Relaxed structures: Fm-3m NbC(100) on P6/mmm MgB2(10-11)

4 cells of NbC(100) on 3 of MgB2(10-11), with [01-1] along [1-10-1]; the film is strained by +2.8% and −2.0% in the plane and +0.1% along its normal. The learned potential PET-MAD placed the film on the substrate, for up to three pairs of terminations. DFT then relaxed up to 6 Å on each side of the interface, with the rest of the substrate held and the rest of the film rigid, and the same atoms of each slab alone.

The interface (36 B, 24 C, 18 Mg and 24 Nb atoms), relaxed in r2SCAN+rVV10:
102
Lattice="-4.6013 -4.3872 0 4.6013 -4.3872 0 0 0 38.4" pbc="T T F"
B 0.001 -5.967 7.115
B -1.532 -1.579 7.115
B 1.535 -1.579 7.115
Mg -3.072 -3.567 7.245
Mg -0.004 -3.567 7.245
Mg 3.063 -3.567 7.245
B -1.533 -5.517 7.455
B 1.534 -5.517 7.455
B 0 -1.13 7.455
B -1.533 -4.439 9.028
B 1.534 -4.439 9.028
B 0 -0.052 9.028
Mg -0.002 -6.415 9.468
Mg -1.536 -2.028 9.468
Mg 1.532 -2.028 9.468
B -3.068 -3.969 9.71
B 0 -3.969 9.71
B 3.067 -3.969 9.71
B -1.533 -7.293 11.14
B 1.534 -7.293 11.14
B 0 -2.906 11.14
Mg -1.536 -4.821 11.506
Mg 1.532 -4.821 11.506
Mg -0.002 -0.434 11.506
B 0 -6.751 11.834
B -1.534 -2.364 11.834
B 1.534 -2.364 11.834
B -3.067 -5.679 13.243
B 0 -5.679 13.243
B 3.067 -5.679 13.243
Mg -3.068 -3.214 13.613
Mg 0 -3.219 13.613
Mg 3.067 -3.219 13.614
B -1.536 -5.137 13.973
B 1.534 -5.141 13.975
B 0.002 -0.749 13.974
B 0.005 -8.464 15.386
B -1.538 -4.078 15.384
B 1.533 -4.098 15.383
Mg 0.012 -6.013 15.735
Mg -1.546 -1.626 15.735
Mg 1.534 -1.634 15.679
B 0.008 -3.565 16.105
B 3.059 -3.567 16.103
B -3.067 -3.512 16.102
B -1.583 -6.912 17.491
B 0.05 -2.524 17.492
B 1.533 -6.913 17.678
Mg -1.568 -4.42 17.726
Mg 0.035 -0.033 17.726
Mg 1.534 -4.505 17.898
B 1.535 -1.876 18.113
B -0.125 -6.563 18.448
B -1.409 -2.176 18.447
C -3.067 -5.144 19.347
C -0.725 -7.191 19.942
C -0.809 -2.804 19.942
Nb 1.534 -7.308 20.13
C 1.534 -4.975 20.21
Nb -0.673 -5.014 20.348
Nb 3.741 -5.014 20.348
Nb 1.534 -2.804 20.325
Nb -0.755 -7.189 22.417
C 1.534 -7.201 22.392
C -0.758 -5.004 22.431
C 3.826 -5.004 22.431
Nb -0.778 -2.802 22.418
C 1.534 -2.801 22.429
Nb -3.068 -4.971 22.495
Nb 1.534 -5.024 22.459
Nb 1.528 -7.191 24.644
C -3.07 -5 24.646
Nb -0.764 -5.005 24.629
Nb 3.835 -5.006 24.63
Nb 1.535 -2.813 24.61
C -0.758 -7.196 24.654
C 1.531 -5.001 24.672
C -0.77 -2.809 24.654
Nb -0.767 -7.194 26.888
C 1.533 -7.194 26.888
Nb -3.068 -5 26.888
C -0.767 -5 26.888
Nb 1.533 -5 26.888
C 3.834 -5 26.888
Nb -0.767 -2.807 26.888
C 1.533 -2.807 26.888
C -0.769 -7.194 29.142
Nb 1.532 -7.193 29.082
C -3.069 -5 29.142
Nb -0.768 -4.999 29.082
C 1.532 -5 29.142
Nb 3.833 -4.999 29.082
C -0.768 -2.807 29.142
Nb 1.532 -2.806 29.082
Nb -0.768 -7.191 31.202
Nb -3.068 -4.998 31.202
Nb 1.533 -4.998 31.202
Nb -0.768 -2.804 31.202
C 1.534 -7.194 31.418
C -0.766 -5 31.418
C 3.835 -5 31.418
C 1.534 -2.806 31.418

The strained slab of Fm-3m NbC(100) alone (24 C and 24 Nb atoms), relaxed in r2SCAN+rVV10:
48
Lattice="-4.6013 -4.3872 0 4.6013 -4.3872 0 0 0 25.6" pbc="T T F"
C -0.768 -7.175 7.173
C -3.068 -4.982 7.173
C 1.533 -4.982 7.174
C -0.768 -2.788 7.173
Nb 1.532 -7.175 7.357
Nb -0.769 -4.981 7.357
Nb 3.834 -4.981 7.356
Nb 1.533 -2.788 7.357
C 1.532 -7.175 9.423
C -0.768 -4.981 9.424
C 3.833 -4.982 9.424
C 1.533 -2.788 9.424
Nb -0.767 -7.175 9.493
Nb -3.069 -4.982 9.493
Nb 1.533 -4.981 9.493
Nb -0.769 -2.788 9.493
C -0.768 -7.175 11.711
Nb 1.529 -7.176 11.659
C -3.068 -4.982 11.711
Nb -0.763 -4.981 11.659
C 1.533 -4.982 11.711
Nb 3.834 -4.982 11.659
C -0.768 -2.788 11.711
Nb 1.532 -2.787 11.659
Nb -0.768 -7.175 13.924
C 1.533 -7.175 13.924
Nb -3.068 -4.982 13.924
C -0.768 -4.982 13.924
Nb 1.533 -4.982 13.924
C 3.833 -4.982 13.924
Nb -0.768 -2.788 13.924
C 1.533 -2.788 13.924
Nb 1.532 -7.175 16.119
Nb -0.769 -4.981 16.119
Nb 3.832 -4.981 16.119
Nb 1.532 -2.787 16.119
C -0.769 -7.176 16.178
C -3.07 -4.982 16.178
C 1.532 -4.982 16.178
C -0.769 -2.788 16.178
Nb -0.768 -7.173 18.238
Nb -3.069 -4.979 18.238
Nb 1.532 -4.979 18.238
Nb -0.768 -2.786 18.238
C 1.534 -7.175 18.454
C -0.767 -4.981 18.454
C 3.835 -4.981 18.454
C 1.534 -2.788 18.454
